Relaxed structures from a DFT study of an O vacancy in amorphous In-Ga-Zn oxide (In:Ga:Zn = 4:2:3)

They can include metastable forms and reference structures, such as a clean host or a free molecule. Learned potentials proposed many of the starting structures, and made any amorphous part.

A periodic cell (Ga16In32O95Zn24, charge +2), relaxed in r2SCAN:
167
Lattice="12.9333 0 0 0 12.9333 0 0 0 12.9333" pbc="T T T"
Zn 9.819 2.096 0.034
Zn 2.933 4.609 0.167
O 2.111 0.676 0.44
O 5.228 0.912 0.649
Ga 11.34 8.197 0.606
O 9.648 12.388 0.727
Zn 8.486 9.579 0.75
Ga 6.922 1.54 0.933
O 1.548 5.67 0.932
O 12.867 9.197 0.902
In 11.56 11.259 0.931
O 7.022 3.342 0.996
O 8.766 5.649 1.232
O 6.847 8.5 1.19
Zn 5.425 4.394 1.268
In 3.526 10.124 1.295
O 3.776 3.382 1.544
O 0.141 2.451 1.557
O 4.008 8.095 1.581
O 11.721 4.963 1.873
O 9.767 2.628 1.975
Zn 2.595 6.899 2.017
Zn 1.064 0.747 2.122
O 10.431 7.751 2.135
Ga 11.543 3.133 2.195
Zn 7.53 6.94 2.155
O 5.233 10.874 2.163
Zn 5.24 12.768 2.239
Ga 10.267 5.967 2.339
O 12.778 12.278 2.289
O 7.302 0.493 2.409
Ga 8.799 12.273 2.396
O 8.136 10.548 2.463
Zn 0.534 5.29 2.614
O 6.424 5.415 2.648
In 8.114 4.023 2.651
Zn 0.586 8.948 2.744
Ga 6.536 9.605 2.744
O 10.843 10.516 2.802
O 2.425 9.782 3.114
O 0.993 7.101 3.232
In 3.112 3.206 3.479
O 1.871 1.533 3.677
O 7.758 8.185 3.653
In 9.676 9.08 3.708
O 3.589 6.367 3.768
O 9.483 5.274 3.896
Zn 3.874 8.457 3.895
O 9.785 12.807 3.855
O 11.623 2.748 3.984
O 4.78 0.271 4.099
O 1.406 4.323 4.054
In 11.994 11.7 4.127
In 9.812 1.885 4.284
O 7.848 2.722 4.294
Zn 6.551 1.211 4.412
O 4.95 3.511 4.447
In 5.356 5.535 4.405
O 5.562 9.453 4.402
O 12.82 9.616 4.551
Zn 0.439 2.625 4.662
O 10.701 7.583 4.922
In 1.858 6.32 5.092
In 2.828 0.362 5.162
In 1.826 10.174 5.212
In 5.49 11.414 5.24
O 0.986 12.188 5.216
O 7.249 12.479 5.284
Zn 6.918 8.319 5.45
Ga 10.08 5.952 5.563
O 2.835 8.279 5.551
O 9.234 9.962 5.566
O 6.393 6.527 5.752
Ga 12.094 8.425 5.792
O 3.495 11.372 5.779
O 3.09 2.274 5.936
In 9.253 12.022 5.914
O 11.319 12.291 5.997
Zn 7.854 2.91 6.333
Ga 4.741 2.984 6.263
O 0.312 7.106 6.253
O 9.553 1.936 6.366
O 6.137 1.813 6.488
O 0.006 1.951 6.513
O 11.205 4.774 6.451
O 1.753 4.839 6.816
Zn 1.609 2.823 7.144
O 4.611 4.603 7.135
O 9.221 6.694 7.102
In 0.097 12.781 7.101
In 9.364 8.875 7.343
O 7.13 8.982 7.252
Zn 6.854 0.207 7.41
In 11.156 2.829 7.404
O 11.499 9.182 7.359
O 1.582 10.069 7.397
Zn 6.294 5.753 7.463
Zn 2.865 8.437 7.467
O 5.502 11.662 7.543
O 7.487 4.251 7.592
In 12.833 5.6 7.622
O 2.234 0.3 7.736
O 8.492 12.204 7.825
In 3.23 11.411 7.968
Ga 3.147 5.071 8.131
Ga 5.959 9.974 8.218
O 2.432 6.852 8.376
O 4.12 9.552 8.514
Ga 9.827 5.827 8.647
O 2.515 3.108 8.801
In 0.029 9.735 8.788
O 12.655 3.821 8.857
O 9.803 3.938 8.906
O 11.5 6.518 8.914
O 12.591 11.8 8.883
Zn 9.32 0.458 9.011
O 10.998 1.451 9.118
O 5.914 6.562 9.114
O 7.734 1.699 9.21
Ga 7.955 3.557 9.202
O 9.095 8.884 9.403
In 2.841 1.184 9.603
In 7.42 7.72 9.913
O 3.342 5.214 10.037
O 6.36 9.596 9.967
O 8.804 6.128 10.136
Ga 2.408 7.091 10.237
O 1.601 8.954 10.221
O 3.103 11.813 10.153
In 1.4 4.141 10.316
In 11.921 0.007 10.504
In 11.142 3.227 10.473
Zn 12.022 7.177 10.59
O 11.922 9.177 10.569
O 1.024 0.928 10.717
O 6.851 3.874 10.722
In 5.301 5.421 10.744
In 3.573 9.748 10.711
O 9.882 12.132 10.671
In 6.425 1.542 10.838
O 0.896 6.215 10.826
In 9.999 10.002 10.834
O 4.399 1.626 10.89
O 6.849 12.435 11.027
O 3.88 7.708 11.182
Ga 6.386 10.729 11.407
O 12.701 3.935 11.691
O 6.852 6.777 11.808
O 9.674 3.698 11.874
Zn 0.524 9.561 11.91
In 1.808 12.214 11.873
O 11.44 1.51 11.958
O 2.35 3.164 11.987
In 8.361 5.221 12.03
O 12.683 11.559 12.043
Ga 8.582 12.402 12.021
O 8.105 10.505 12.052
O 5.006 9.964 12.329
O 8.062 1.269 12.404
O 11.462 6.796 12.415
In 0.54 2.126 12.51
O 2.327 10.328 12.571
Zn 0.002 5.592 12.687
Zn 3.691 1.855 12.848
O 4.666 5.508 12.79
In 5.239 7.715 12.851
O 10.299 9.592 12.921

A periodic cell (Ga16In32O95Zn24, charge +2), relaxed in HSE06:
167
Lattice="12.9333 0 0 0 12.9333 0 0 0 12.9333" pbc="T T T"
Zn 9.8 2.126 0.015
Zn 2.951 4.61 0.141
O 2.095 0.677 0.436
Ga 11.334 8.205 0.611
O 5.222 0.911 0.659
Zn 8.478 9.58 0.744
O 9.641 12.365 0.735
Ga 6.914 1.526 0.938
O 1.563 5.656 0.933
O 12.851 9.21 0.921
In 11.552 11.254 0.945
O 7.02 3.318 1.028
O 8.762 5.641 1.226
O 6.842 8.486 1.195
Zn 5.444 4.399 1.25
In 3.518 10.094 1.297
O 0.122 2.445 1.535
O 3.785 3.4 1.533
O 3.998 8.083 1.532
O 11.715 4.964 1.903
O 9.772 2.64 1.962
Zn 2.606 6.891 2.02
Zn 1.039 0.754 2.115
O 10.406 7.749 2.124
O 5.223 10.848 2.131
Ga 11.54 3.134 2.194
Zn 7.528 6.933 2.164
Zn 5.246 12.737 2.229
Ga 10.258 5.966 2.336
O 12.763 12.273 2.302
O 7.294 0.469 2.403
Ga 8.797 12.26 2.401
O 8.129 10.539 2.46
In 8.127 4.013 2.647
Zn 0.535 5.304 2.61
O 6.435 5.399 2.663
Ga 6.531 9.601 2.733
Zn 0.597 8.952 2.759
O 10.832 10.516 2.821
O 2.437 9.78 3.126
O 1.005 7.103 3.233
In 3.092 3.215 3.436
O 1.88 1.542 3.667
O 7.759 8.188 3.662
In 9.675 9.069 3.714
O 3.591 6.401 3.784
O 9.474 5.284 3.896
Zn 3.863 8.472 3.934
O 9.758 12.814 3.865
O 11.629 2.715 3.968
O 1.416 4.328 4.05
O 4.784 0.237 4.093
In 12.001 11.685 4.132
In 9.823 1.88 4.297
O 7.864 2.707 4.279
Zn 6.579 1.171 4.404
In 5.342 5.528 4.385
O 5.558 9.467 4.39
O 4.879 3.532 4.458
O 12.833 9.62 4.569
Zn 0.439 2.634 4.671
O 10.719 7.58 4.91
In 2.836 0.35 5.123
In 1.856 6.33 5.092
In 1.825 10.182 5.235
O 0.997 12.192 5.224
In 5.477 11.404 5.251
O 7.246 12.436 5.285
Zn 6.896 8.306 5.449
Ga 10.098 5.955 5.558
O 2.811 8.291 5.573
O 9.286 9.952 5.576
O 6.279 6.549 5.769
Ga 12.1 8.421 5.798
O 3.489 11.382 5.795
In 9.265 11.999 5.904
O 3.098 2.203 5.984
O 11.328 12.303 5.977
O 0.304 7.084 6.241
Zn 7.859 2.913 6.324
Ga 4.73 2.957 6.26
O 9.577 1.979 6.361
O 11.212 4.772 6.443
O 6.152 1.812 6.456
O 0.009 1.958 6.522
O 1.761 4.839 6.822
O 9.244 6.701 7.097
In 0.098 12.792 7.097
Zn 1.624 2.808 7.16
O 4.615 4.539 7.185
O 7.139 9.017 7.225
In 9.373 8.872 7.348
Zn 6.852 0.187 7.374
In 11.165 2.839 7.416
O 11.511 9.169 7.367
O 1.58 10.083 7.416
Zn 6.275 5.722 7.462
Zn 2.864 8.45 7.489
O 5.498 11.657 7.538
O 7.506 4.253 7.59
In 12.832 5.587 7.609
O 2.206 0.285 7.8
O 8.513 12.241 7.795
In 3.222 11.422 7.985
Ga 3.149 5.061 8.139
Ga 5.957 9.973 8.213
O 2.46 6.848 8.376
O 4.12 9.576 8.529
Ga 9.838 5.837 8.65
O 2.494 3.1 8.832
In 0.02 9.765 8.792
O 12.648 3.828 8.853
O 9.802 3.955 8.917
O 11.518 6.506 8.909
O 12.559 11.819 8.871
Zn 9.315 0.474 9.015
O 10.995 1.469 9.126
O 5.95 6.559 9.117
O 7.733 1.713 9.231
Ga 7.957 3.563 9.203
O 9.097 8.905 9.396
In 2.822 1.185 9.631
In 7.434 7.729 9.915
O 6.394 9.6 9.946
O 3.356 5.21 10.037
O 8.839 6.172 10.147
Ga 2.417 7.09 10.228
O 1.59 8.954 10.226
O 3.084 11.805 10.178
In 1.397 4.147 10.314
In 11.914 0.016 10.508
In 11.141 3.234 10.47
Zn 12.034 7.192 10.577
O 11.916 9.194 10.559
O 1.014 0.917 10.737
O 6.858 3.896 10.715
In 5.314 5.426 10.729
In 3.545 9.754 10.724
O 9.883 12.131 10.678
In 6.424 1.528 10.832
O 0.913 6.21 10.814
In 9.999 10.008 10.834
O 4.407 1.609 10.882
O 6.851 12.434 11.041
O 3.875 7.719 11.172
Ga 6.392 10.722 11.388
O 12.702 3.937 11.676
O 6.864 6.792 11.8
O 11.433 1.526 11.946
O 9.668 3.721 11.852
Zn 0.511 9.573 11.919
In 1.792 12.211 11.889
O 2.34 3.162 11.977
In 8.376 5.251 12.01
O 8.106 10.503 12.045
Ga 8.584 12.397 12.027
O 12.673 11.569 12.056
O 5.01 9.955 12.295
O 8.052 1.26 12.412
O 11.504 6.819 12.416
In 0.533 2.135 12.498
O 2.324 10.339 12.589
Zn 0.032 5.602 12.666
Zn 3.682 1.84 12.843
O 4.689 5.507 12.768
In 5.242 7.723 12.825
O 10.298 9.592 12.913

A periodic cell (Ga16In32O95Zn24, charge +2), relaxed in r2SCAN:
167
Lattice="12.9333 0 0 0 12.9333 0 0 0 12.9333" pbc="T T T"
In 5.25 7.718 0.009
O 10.33 9.613 0.014
Zn 9.83 2.114 0.06
Zn 2.93 4.617 0.205
O 2.119 0.682 0.478
Ga 11.366 8.215 0.637
O 5.246 0.903 0.681
Zn 8.521 9.566 0.784
O 9.671 12.401 0.759
O 12.896 9.209 0.929
Ga 6.932 1.551 0.964
O 7.012 3.355 1.03
O 1.556 5.694 0.979
In 11.592 11.285 0.966
O 6.87 8.505 1.249
Zn 5.414 4.396 1.334
O 8.744 5.665 1.263
In 3.559 10.149 1.292
O 0.135 2.477 1.581
O 3.77 3.377 1.561
O 4.063 8.108 1.797
O 11.696 4.979 1.902
O 9.761 2.645 1.996
Zn 2.67 6.828 2.125
O 10.417 7.773 2.147
Zn 1.094 0.807 2.177
Ga 11.54 3.145 2.239
Zn 7.523 6.944 2.237
O 5.264 10.876 2.181
O 12.789 12.339 2.32
Zn 5.271 12.774 2.281
O 7.326 0.508 2.44
Ga 10.248 5.989 2.355
Ga 8.817 12.292 2.422
O 8.187 10.553 2.496
Zn 0.484 5.367 2.649
In 8.121 4.029 2.675
O 6.422 5.417 2.721
Zn 0.621 8.986 2.767
Ga 6.583 9.639 2.789
O 10.908 10.505 2.833
O 2.425 9.923 3.116
O 1.05 7.15 3.271
In 3.062 3.45 3.507
O 1.921 1.644 3.699
O 3.454 5.78 3.72
O 7.781 8.2 3.717
In 9.71 9.096 3.747
O 9.468 5.311 3.923
Zn 3.915 8.721 3.859
O 9.816 12.797 3.881
O 11.6 2.708 4.013
O 4.816 0.267 4.135
O 1.212 4.335 4.121
In 12.014 11.735 4.153
In 9.789 1.872 4.319
O 7.853 2.752 4.335
Zn 6.533 1.271 4.464
O 4.964 3.432 4.497
In 5.348 5.478 4.48
O 5.626 9.544 4.458
O 12.858 9.635 4.589
Zn 0.415 2.61 4.706
O 10.756 7.588 4.936
In 2.856 0.401 5.12
In 1.852 6.283 5.118
In 1.844 10.213 5.239
O 1.011 12.232 5.239
In 5.536 11.48 5.33
O 7.295 12.54 5.327
O 2.927 8.225 5.448
Zn 6.931 8.345 5.502
Ga 10.098 5.972 5.581
O 9.26 9.973 5.605
O 6.199 6.631 5.824
Ga 12.133 8.437 5.824
O 3.515 11.403 5.811
In 9.275 12.034 5.963
O 11.342 12.298 6.033
O 3.093 2.225 6.07
Ga 4.736 2.953 6.316
O 0.368 7.137 6.315
O 9.546 1.939 6.407
Zn 7.861 2.933 6.378
O 11.205 4.786 6.477
O 6.163 1.825 6.558
O -0.001 1.96 6.559
O 1.76 4.843 6.872
O 9.222 6.714 7.111
In 0.115 12.799 7.141
Zn 1.6 2.827 7.2
O 4.624 4.582 7.175
O 7.158 9.005 7.304
In 11.152 2.835 7.435
Zn 2.954 8.419 7.397
In 9.389 8.893 7.388
O 11.524 9.184 7.392
O 1.628 10.025 7.391
Zn 6.896 0.248 7.494
Zn 6.271 5.768 7.505
O 7.503 4.295 7.623
In 12.828 5.604 7.647
O 5.532 11.697 7.597
O 2.208 0.282 7.836
O 8.515 12.198 7.88
In 3.24 11.42 7.999
Ga 3.169 5.072 8.172
Ga 5.983 10.002 8.26
O 2.541 6.879 8.385
O 4.147 9.558 8.502
Ga 9.812 5.832 8.662
In 0.071 9.729 8.805
O 2.516 3.123 8.852
O 12.65 3.83 8.887
O 9.798 3.943 8.935
O 11.487 6.522 8.935
O 12.604 11.787 8.911
Zn 9.336 0.465 9.059
O 11.008 1.457 9.152
O 7.729 1.707 9.241
Ga 7.946 3.572 9.234
O 5.916 6.58 9.162
O 9.093 8.912 9.446
In 2.853 1.201 9.651
In 7.421 7.742 9.955
O 6.327 9.608 10.022
O 3.352 5.229 10.084
O 8.801 6.144 10.159
Ga 2.435 7.104 10.247
O 1.631 8.96 10.233
O 3.14 11.796 10.199
In 1.403 4.155 10.351
In 11.943 0.013 10.532
In 11.146 3.242 10.502
Zn 12.025 7.179 10.608
O 11.948 9.178 10.588
In 3.609 9.741 10.726
O 9.899 12.141 10.713
O 1.036 0.931 10.76
O 6.848 3.89 10.756
In 5.302 5.452 10.803
O 0.907 6.234 10.818
In 6.427 1.544 10.882
O 4.403 1.632 10.944
In 10.032 10.015 10.866
O 6.858 12.435 11.075
O 3.881 7.714 11.262
Ga 6.397 10.732 11.471
O 12.705 3.955 11.723
O 9.674 3.714 11.899
O 6.854 6.797 11.852
Zn 0.542 9.563 11.929
In 1.831 12.218 11.909
O 11.447 1.524 11.98
O 2.35 3.178 12.019
In 8.359 5.235 12.058
O 8.119 10.507 12.099
O 12.704 11.564 12.071
Ga 8.598 12.408 12.062
O 8.073 1.279 12.435
O 11.489 6.814 12.444
O 5.018 9.946 12.395
In 0.543 2.137 12.542
O 2.344 10.32 12.59
Zn 0.029 5.612 12.711
Zn 3.695 1.868 12.918
O 4.668 5.55 12.867

A periodic cell (Ga16In32O95Zn24, charge +2), relaxed in HSE06:
167
Lattice="12.9333 0 0 0 12.9333 0 0 0 12.9333" pbc="T T T"
Zn 9.812 2.14 0.043
O 10.326 9.615 0.006
Zn 2.947 4.621 0.179
O 2.104 0.685 0.475
Ga 11.357 8.225 0.641
O 5.24 0.908 0.691
Zn 8.513 9.571 0.78
O 9.661 12.379 0.767
O 12.875 9.227 0.946
Ga 6.925 1.54 0.972
O 1.566 5.681 0.975
In 11.584 11.281 0.98
O 7.011 3.335 1.062
Zn 5.432 4.406 1.32
O 8.741 5.658 1.258
O 6.862 8.492 1.251
In 3.553 10.127 1.29
O 0.118 2.471 1.56
O 3.776 3.401 1.554
O 4.055 8.106 1.767
O 11.691 4.981 1.928
O 9.767 2.658 1.986
Zn 2.672 6.824 2.118
O 10.396 7.772 2.137
Zn 1.072 0.816 2.175
Ga 11.538 3.148 2.235
Zn 7.521 6.938 2.244
O 5.253 10.857 2.156
O 12.779 12.331 2.334
Zn 5.276 12.751 2.272
O 7.318 0.488 2.438
Ga 10.24 5.988 2.352
Ga 8.814 12.281 2.43
O 8.176 10.547 2.492
Zn 0.486 5.379 2.643
In 8.133 4.021 2.676
O 6.433 5.402 2.738
Zn 0.629 8.993 2.777
Ga 6.577 9.633 2.777
O 10.892 10.511 2.852
O 2.431 9.927 3.122
O 1.058 7.155 3.266
In 3.047 3.465 3.472
O 1.933 1.655 3.697
O 3.453 5.811 3.728
O 7.782 8.204 3.723
In 9.708 9.087 3.753
O 9.466 5.319 3.924
Zn 3.898 8.728 3.868
O 9.786 12.808 3.894
O 11.609 2.681 3.995
O 4.822 0.237 4.132
O 1.226 4.342 4.115
In 12.023 11.721 4.158
In 9.805 1.873 4.334
O 7.87 2.736 4.322
O 5.616 9.544 4.439
Zn 6.569 1.223 4.459
O 4.9 3.447 4.512
In 5.336 5.465 4.468
O 12.869 9.639 4.605
Zn 0.416 2.621 4.712
O 10.768 7.587 4.93
In 2.866 0.392 5.088
In 1.852 6.294 5.111
O 1.023 12.236 5.246
In 1.844 10.22 5.256
In 5.518 11.46 5.332
O 7.289 12.488 5.332
O 2.907 8.242 5.459
Zn 6.901 8.32 5.495
Ga 10.115 5.974 5.579
O 9.31 9.964 5.615
O 6.131 6.625 5.829
Ga 12.138 8.433 5.83
O 3.508 11.41 5.823
In 9.289 12.012 5.952
O 11.352 12.308 6.014
O 3.118 2.14 6.135
Ga 4.733 2.927 6.318
O 0.362 7.116 6.299
O 9.576 1.982 6.404
Zn 7.871 2.935 6.374
O 6.185 1.82 6.526
O 11.215 4.784 6.469
O 0.007 1.965 6.568
O 1.77 4.841 6.875
O 9.248 6.719 7.112
In 0.117 12.807 7.136
Zn 1.621 2.815 7.212
O 4.628 4.529 7.218
O 7.162 9.03 7.272
Zn 6.893 0.215 7.444
Zn 2.941 8.43 7.414
In 9.395 8.887 7.389
O 11.534 9.169 7.399
O 1.622 10.038 7.404
In 11.166 2.847 7.451
Zn 6.259 5.742 7.504
O 7.515 4.292 7.627
In 12.83 5.593 7.634
O 5.526 11.68 7.587
O 2.178 0.259 7.901
O 8.54 12.237 7.85
In 3.234 11.426 8.014
Ga 3.171 5.063 8.178
Ga 5.976 9.988 8.254
O 2.557 6.874 8.387
O 4.14 9.574 8.519
Ga 9.829 5.842 8.67
In 0.059 9.759 8.808
O 2.498 3.117 8.882
O 12.645 3.838 8.883
O 9.799 3.961 8.947
O 11.509 6.512 8.929
O 12.572 11.805 8.9
Zn 9.33 0.485 9.064
O 11.008 1.475 9.161
Ga 7.949 3.58 9.242
O 5.952 6.58 9.164
O 7.732 1.724 9.272
O 9.094 8.93 9.436
In 2.834 1.203 9.676
In 7.437 7.748 9.96
O 6.361 9.609 10.002
O 3.368 5.228 10.083
O 8.838 6.185 10.174
Ga 2.442 7.104 10.24
O 1.615 8.961 10.236
O 3.123 11.786 10.224
In 1.399 4.162 10.348
In 11.935 0.021 10.536
In 11.146 3.247 10.502
Zn 12.037 7.197 10.596
O 11.938 9.199 10.577
In 3.575 9.747 10.74
O 9.897 12.14 10.719
O 1.027 0.92 10.778
O 6.856 3.919 10.755
In 5.316 5.46 10.789
O 0.922 6.229 10.81
In 6.426 1.527 10.878
O 4.411 1.618 10.934
In 10.026 10.021 10.864
O 6.855 12.432 11.094
O 3.869 7.727 11.258
Ga 6.4 10.722 11.453
O 12.706 3.956 11.708
O 6.863 6.811 11.845
O 9.67 3.735 11.88
Zn 0.524 9.58 11.936
In 1.816 12.218 11.924
O 11.442 1.538 11.969
O 2.341 3.177 12.009
In 8.371 5.259 12.041
O 8.117 10.504 12.091
O 12.694 11.576 12.085
Ga 8.596 12.401 12.068
O 8.062 1.27 12.444
O 11.526 6.839 12.444
O 5.017 9.938 12.367
In 0.537 2.145 12.531
O 2.339 10.332 12.607
Zn 0.053 5.621 12.689
O 4.689 5.556 12.848
Zn 3.686 1.858 12.916
In 5.25 7.725 12.921

A periodic cell (Ga16In32O95Zn24, charge +2), relaxed in r2SCAN:
167
Lattice="12.9333 0 0 0 12.9333 0 0 0 12.9333" pbc="T T T"
O 10.273 9.763 0.045
Zn 3.667 1.861 0.068
Zn 3.005 4.668 0.166
O 2.061 0.695 0.476
Ga 11.208 8.231 0.529
O 5.224 0.77 0.672
Zn 8.375 9.961 0.68
O 12.854 9.073 0.842
Ga 6.933 1.386 0.878
O 1.583 5.744 0.88
O 7.063 3.189 1.031
In 11.855 11.09 1.022
O 6.946 8.568 1.21
Zn 5.524 4.316 1.257
O 8.909 5.699 1.258
In 3.596 10.129 1.316
O 3.793 3.364 1.492
O 0.169 2.467 1.571
O 4.109 8.103 1.588
O 9.819 2.758 1.788
O 11.822 4.994 1.812
Zn 2.708 6.879 2.008
Zn 1.086 0.77 2.163
Ga 11.553 3.142 2.164
Zn 7.598 6.957 2.151
O 10.545 7.771 2.161
Zn 5.125 12.815 2.335
Ga 10.395 5.99 2.404
O 5.229 10.876 2.369
O 12.772 12.329 2.37
O 8.101 10.636 2.482
O 7.105 0.706 2.632
In 8.198 3.971 2.616
Zn 0.669 5.215 2.559
O 6.551 5.404 2.624
Zn 0.608 8.835 2.741
Ga 6.575 9.546 2.816
O 10.883 10.524 2.811
O 2.421 9.71 3.081
O 1.092 7.033 3.224
Ga 8.144 12.284 3.268
In 3.217 3.131 3.497
O 1.905 1.517 3.732
O 7.837 8.167 3.697
In 9.737 9.074 3.723
O 3.723 6.278 3.778
O 9.614 5.252 3.896
Zn 3.93 8.364 3.901
O 11.616 2.743 3.959
O 1.499 4.275 4.021
O 9.747 12.834 3.975
O 5.143 3.343 4.121
O 4.71 0.269 4.187
In 11.958 11.709 4.196
Zn 6.246 1.703 4.328
O 8.025 2.858 4.412
In 5.477 5.335 4.418
In 9.866 1.885 4.493
O 5.6 9.291 4.454
O 12.817 9.596 4.516
Zn 0.46 2.643 4.599
O 10.775 7.576 4.917
O 7.353 11.994 4.927
In 1.952 6.273 5.062
In 5.414 11.342 5.121
In 1.82 10.124 5.176
O 0.93 12.154 5.241
In 2.785 0.358 5.28
Ga 10.215 5.927 5.538
Zn 6.92 8.106 5.496
O 2.879 8.237 5.546
O 9.369 9.893 5.643
O 3.443 11.314 5.744
O 6.481 6.283 5.846
Ga 12.148 8.429 5.804
O 3.302 2.265 5.989
In 9.21 11.91 6.046
O 11.265 12.327 6.077
O 0.423 7.156 6.222
O 6.342 1.767 6.319
O 11.431 4.864 6.429
O 0.129 1.989 6.464
Zn 7.939 2.943 6.522
O 9.69 2.017 6.583
O 1.893 4.88 6.764
Ga 4.814 2.584 7.027
Zn 1.742 2.903 7.027
O 9.274 6.589 7.06
In 0.075 12.807 7.135
O 4.704 4.413 7.326
O 7.187 8.801 7.309
In 11.405 2.983 7.39
In 9.432 8.739 7.383
O 11.54 9.136 7.391
O 1.559 9.979 7.38
O 5.513 11.46 7.358
Zn 2.77 8.328 7.47
O 2.2 0.218 7.644
Zn 6.498 0.212 7.592
Zn 6.407 5.498 7.599
In 0.1 5.757 7.695
O 8.317 12.529 7.772
In 3.214 11.309 7.922
O 7.518 3.98 8.034
Ga 5.922 9.824 8.145
Ga 3.2 5.016 8.206
Zn 9.475 0.893 8.495
O 4.945 1.355 8.478
O 2.26 6.776 8.463
O 4.097 9.426 8.477
Ga 9.923 5.768 8.599
O 2.519 3.162 8.79
In 0.038 9.73 8.826
O 9.987 3.921 8.865
O 12.791 3.964 8.882
O 11.534 6.581 8.905
O 12.634 11.776 8.906
O 11.253 1.482 8.992
O 5.902 6.53 9.136
In 2.871 1.172 9.454
O 9.141 8.855 9.454
Ga 8.192 3.597 9.766
In 7.406 7.739 9.85
O 8.182 1.637 9.894
O 6.341 9.637 9.93
O 8.754 6.022 10.007
O 3.343 5.263 10.124
O 3.09 11.708 10.061
Ga 2.403 7.089 10.334
O 1.612 8.949 10.255
In 5.901 1.649 10.36
In 11.219 3.207 10.425
In 1.411 4.179 10.376
In 11.947 0.019 10.494
O 9.936 12.19 10.471
Zn 12.029 7.25 10.587
O 11.894 9.222 10.641
O 1.022 0.949 10.694
O 6.496 3.652 10.674
In 3.626 9.741 10.714
O 6.594 12.57 10.675
In 5.366 5.411 10.807
In 9.948 10.13 10.854
O 0.842 6.29 10.964
Ga 8.374 0.027 11.101
O 4.04 1.34 11.149
O 3.9 7.732 11.245
Ga 6.387 10.854 11.326
O 9.361 3.756 11.505
O 12.612 3.981 11.74
O 7.039 6.88 11.815
In 1.95 12.299 11.823
O 11.376 1.578 11.908
Zn 0.599 9.612 11.889
O 8.114 10.785 11.922
O 2.274 3.263 12.039
In 8.967 5.756 12.09
O 12.758 11.601 12.092
O 11.109 6.761 12.336
O 5.083 10.029 12.336
In 0.53 2.136 12.51
O 2.382 10.397 12.597
Zn 12.871 5.624 12.731
O 8.352 0.829 12.764
Zn 9.677 2.263 12.824
O 4.773 5.554 12.847
In 5.365 7.755 12.855
